Relaxed surfaces of AuPd5Ni25BGe30AsRh (Pm)

Miller indices refer to the conventional cell with roughly a = 10.8 Å, b = 6.9 Å, c = 11.9 Å, beta = 89.8°. A slab's termination, or an adsorbate's site, needn't be the most stable one. Unless it was free, the lattice is the bulk crystal's, which may come from another functional.

A (011) slab with NH3 added as an adsorbate (As2Au2B2Ge60H3NNi50Pd10Rh2), relaxed in r2SCAN with the first 64 atoms held:
132
Lattice="10.7973 0 0 0.0442 13.7146 0 0 0 25.422" pbc="T T F"
Ge 1.766 2.055 6.049
Ge 7.085 2.103 6.027
Ge 1.035 5.645 5.961
Ge 6.216 5.637 6.014
Ge 1.777 9.032 5.978
Ge 7.025 9.025 6.001
Ge 6.37 12.375 6.099
Ge 0.989 12.453 6.072
Rh 5.346 0.734 6.922
Pd 8.019 4.233 6.912
Ni 5.355 7.642 6.905
Ni 0.11 7.681 6.87
Ni 2.68 11.035 6.859
Ni 0.003 0.706 6.979
Ni 2.628 4.194 6.985
Ni 8.041 11.033 6.982
Pd 0.017 3.513 7.065
Ni 2.657 6.98 7.082
Ni 7.923 7.01 7.136
Ni 0.115 10.398 7.087
Ni 7.988 0.033 7.205
Ni 2.554 0.079 7.23
Ni 5.396 3.538 7.177
Ni 5.447 10.373 7.161
Ge 9.112 8.991 7.614
Ge 9.798 5.733 7.763
Ge 3.697 9.003 7.841
Ge 9.056 2.012 7.91
Ge 3.637 2.153 7.904
Ge 4.325 5.544 7.855
Ge 4.333 12.359 7.883
Ge 9.774 12.372 7.863
Ge 1.155 7.114 8.869
Ge 6.325 7.202 8.918
Ge 1.709 10.755 8.895
Ge 0.996 0.313 9.019
Ge 6.395 0.295 9.016
Ge 1.595 3.73 9.028
Ge 6.911 3.657 9.027
Ge 6.991 10.617 8.985
Ni 5.285 2.253 9.799
Ni 10.735 2.283 9.781
Ni 2.728 5.7 9.762
Pd 8.061 5.752 9.75
Ni 5.327 9.187 9.754
Au 10.813 9.189 9.753
Ni 2.726 12.644 9.789
Ni 8.1 12.598 9.773
Ni 2.62 1.703 10.121
Ni 8.003 1.692 10.128
Ni 5.335 5.172 10.121
Pd 8.143 8.519 10.146
Ni 2.701 8.604 10.095
Ni 5.392 12.011 10.11
Ni 10.811 12.064 10.107
Pd 10.73 5.353 10.267
Ge 4.317 0.304 10.942
Ge 9.71 0.321 10.932
Ge 3.656 3.703 10.921
As 4.299 7.179 10.932
Ge 3.692 10.634 10.905
Ge 9.093 3.625 11.004
B 9.474 7.034 11.017
Ge 9.077 10.735 10.992
Ge 6.371 1.926 11.925
Ge 0.991 1.978 11.919
Ge 6.317 8.932 11.935
Ge 1.641 12.295 11.914
Ge 6.991 12.304 11.924
Ge 1.756 5.34 11.979
Ge 7.005 5.332 11.964
Ge 1.117 8.918 12.013
Ni 2.652 0.548 12.726
Ni 8.033 0.568 12.783
Rh 5.301 3.939 12.806
Ni 10.771 3.934 12.805
Pd 10.739 6.83 12.804
Ni 2.71 7.408 12.805
Pd 8.046 7.417 12.764
Ni 5.321 10.887 12.781
Ni 10.8 10.906 12.842
Ni 10.795 0.004 13.024
Ni 5.368 6.87 13.05
Ni 2.581 3.39 13.081
Ni 8.008 3.366 13.105
Ni 2.664 10.342 13.054
Ni 7.98 10.335 13.061
Ni 5.411 13.705 13.089
Ge 9.727 8.96 13.794
Ge 9.104 12.326 13.756
Ge 4.221 1.937 13.89
Ge 9.69 1.954 13.865
Ge 9.138 5.303 13.913
Ge 3.707 5.438 13.913
Ge 4.287 8.863 13.855
Ge 3.722 12.32 13.856
Ge 6.985 0.225 15.013
Ge 1.647 0.271 14.954
Ge 1.001 3.59 15.02
Ge 1.675 6.99 15.034
Ge 1.082 10.444 15
Ge 6.298 10.488 14.986
Ge 6.34 3.581 15.064
Ge 6.954 6.96 15.093
Ni 8.115 2.226 15.647
Ni 2.733 2.221 15.748
Ni 5.229 5.593 15.75
Ni 10.688 5.595 15.694
Ni 2.807 9.068 15.726
Ni 5.271 12.511 15.678
Pd 8.118 9.075 15.839
Ni 5.265 1.532 15.912
Ni 10.693 1.546 15.908
Ni 2.7 4.946 15.93
Ni 8.08 4.913 15.911
Ni 5.278 8.42 15.909
Ni 2.765 11.827 15.911
Pd 10.736 8.45 16.007
Pd 8.134 11.829 15.997
Au 10.785 12.476 16.041
B 9.72 10.415 16.62
Ge 3.588 0.149 16.801
Ge 9.777 3.545 16.777
Ge 3.62 6.999 16.831
Ge 4.361 3.558 16.863
Ge 8.994 6.86 16.871
As 4.418 10.462 16.854
Ge 8.88 0.367 16.999
N 9.99 10.38 18.217
H 0.193 10.364 18.416
H 9.567 9.545 18.626
H 9.591 11.207 18.664

A (011) slab with NH3 added as an adsorbate (As2Au2B2Ge60H3NNi50Pd10Rh2), relaxed in r2SCAN with the first 64 atoms held:
132
Lattice="10.7973 0 0 0.0442 13.7146 0 0 0 25.422" pbc="T T F"
Ge 1.766 2.055 6.049
Ge 7.085 2.103 6.027
Ge 1.035 5.645 5.961
Ge 6.216 5.637 6.014
Ge 1.777 9.032 5.978
Ge 7.025 9.025 6.001
Ge 6.37 12.375 6.099
Ge 0.989 12.453 6.072
Rh 5.346 0.734 6.922
Pd 8.019 4.233 6.912
Ni 5.355 7.642 6.905
Ni 0.11 7.681 6.87
Ni 2.68 11.035 6.859
Ni 0.003 0.706 6.979
Ni 2.628 4.194 6.985
Ni 8.041 11.033 6.982
Pd 0.017 3.513 7.065
Ni 2.657 6.98 7.082
Ni 7.923 7.01 7.136
Ni 0.115 10.398 7.087
Ni 7.988 0.033 7.205
Ni 2.554 0.079 7.23
Ni 5.396 3.538 7.177
Ni 5.447 10.373 7.161
Ge 9.112 8.991 7.614
Ge 9.798 5.733 7.763
Ge 3.697 9.003 7.841
Ge 9.056 2.012 7.91
Ge 3.637 2.153 7.904
Ge 4.325 5.544 7.855
Ge 4.333 12.359 7.883
Ge 9.774 12.372 7.863
Ge 1.155 7.114 8.869
Ge 6.325 7.202 8.918
Ge 1.709 10.755 8.895
Ge 0.996 0.313 9.019
Ge 6.395 0.295 9.016
Ge 1.595 3.73 9.028
Ge 6.911 3.657 9.027
Ge 6.991 10.617 8.985
Ni 5.285 2.253 9.799
Ni 10.735 2.283 9.781
Ni 2.728 5.7 9.762
Pd 8.061 5.752 9.75
Ni 5.327 9.187 9.754
Au 10.813 9.189 9.753
Ni 2.726 12.644 9.789
Ni 8.1 12.598 9.773
Ni 2.62 1.703 10.121
Ni 8.003 1.692 10.128
Ni 5.335 5.172 10.121
Pd 8.143 8.519 10.146
Ni 2.701 8.604 10.095
Ni 5.392 12.011 10.11
Ni 10.811 12.064 10.107
Pd 10.73 5.353 10.267
Ge 4.317 0.304 10.942
Ge 9.71 0.321 10.932
Ge 3.656 3.703 10.921
As 4.299 7.179 10.932
Ge 3.692 10.634 10.905
Ge 9.093 3.625 11.004
B 9.474 7.034 11.017
Ge 9.077 10.735 10.992
Ge 6.364 1.943 11.932
Ge 0.989 1.978 11.917
Ge 6.322 8.932 11.936
Ge 1.628 12.281 11.902
Ge 6.993 12.309 11.925
Ge 1.75 5.341 11.967
Ge 6.994 5.317 11.973
Ge 1.101 8.923 12.007
Ni 2.635 0.526 12.701
Ni 8.034 0.576 12.779
Ni 10.764 3.93 12.797
Pd 10.741 6.824 12.801
Ni 2.701 7.428 12.787
Pd 8.049 7.408 12.753
Ni 5.326 10.889 12.778
Ni 10.79 10.904 12.846
Rh 5.288 3.947 12.873
Ni 0.006 0.009 13.022
Ni 2.664 10.339 13.035
Ni 2.566 3.397 13.091
Ni 8.022 3.36 13.101
Ni 5.367 6.871 13.057
Ni 7.993 10.335 13.076
Ni 5.41 13.708 13.091
Ge 9.107 12.342 13.749
Ge 9.739 8.941 13.792
Ge 4.181 1.905 13.856
Ge 9.695 1.944 13.891
Ge 9.153 5.3 13.936
Ge 3.655 5.475 13.887
Ge 4.282 8.865 13.855
Ge 3.721 12.316 13.857
Ge 1.628 0.235 14.966
Ge 7.007 0.238 15.009
Ge 0.985 3.59 15.013
Ge 1.645 7.054 15.042
Ge 1.129 10.472 14.971
Ge 6.279 10.511 14.98
Ge 6.414 3.602 15.075
Ge 6.973 6.959 15.079
Ni 8.145 2.234 15.694
Ni 5.214 5.622 15.684
Ni 10.716 5.608 15.718
Ni 2.825 9.09 15.738
Ni 5.27 12.537 15.68
Ni 2.699 2.184 15.773
Pd 8.097 9.09 15.822
Ni 5.253 1.516 15.87
Ni 10.717 1.552 15.938
Ni 2.641 5.015 15.929
Ni 5.285 8.419 15.903
Ni 2.777 11.842 15.925
Ni 8.122 4.921 15.956
Pd 8.145 11.836 16.002
Pd 10.713 8.539 16.09
Au 10.794 12.446 16.16
B 9.712 10.431 16.284
Ge 4.328 3.601 16.607
Ge 3.586 0.159 16.816
Ge 9.817 3.555 16.837
Ge 3.618 7.021 16.831
Ge 9.008 6.871 16.882
As 4.443 10.478 16.863
Ge 8.898 0.386 17.031
N 5.042 3.642 18.592
H 6.058 3.65 18.553
H 4.74 2.827 19.117
H 4.726 4.486 19.062
